Relaxed crystal structures

Ca2CrSbO6 (P21/c), relaxed in r2SCAN+U:
{"group": "P2_1/c", "cell": {"a": 5.403, "b": 5.518, "c": 9.385, "beta": 124.92}, "sites": [["Ca", "4e", 0.2375, 0.0485, 0.7493], ["Cr", "2a", 0, 0, 0], ["Sb", "2d", 0.5, 0, 0.5], ["O", "4e", 0.1593, 0.2044, 0.4542], ["O", "4e", 0.2506, 0.7074, 0.4528], ["O", "4e", 0.3403, 0.0266, 0.251]]}

Ca2CrSbO6 (R3), relaxed in r2SCAN+U:
{"group": "R3", "cell": {"a": 5.352, "c": 15.209}, "sites": [["Ca", "3a", 0, 0, 0.361], ["Ca", "3a", 0, 0, 0.633], ["Cr", "3a", 0, 0, 0.157], ["Sb", "3a", 0, 0, 0.839], ["O", "9b", 0.3213, 0.0454, 0.2387], ["O", "9b", 0.6843, 0.9612, 0.7581]]}

Ca2CrSbO6 (P-31c), relaxed in r2SCAN+U:
{"group": "P-31c", "cell": {"a": 5.328, "c": 10.159}, "sites": [["Ca", "4f", "2/3", "1/3", 0.5447], ["Cr", "2d", "2/3", "1/3", 0.25], ["Sb", "2a", 0, 0, 0.25], ["O", "12i", 0.3368, 0.0507, 0.3602]]}

Ca2CrSbO6 (P-31c), relaxed in r2SCAN+U:
{"group": "P-31c", "cell": {"a": 5.335, "c": 10.387}, "sites": [["Ca", "4f", "2/3", "1/3", 0.5517], ["Sb", "2d", "2/3", "1/3", 0.25], ["Cr", "2a", 0, 0, 0.25], ["O", "12i", 0.3416, 0.0549, 0.3601]]}
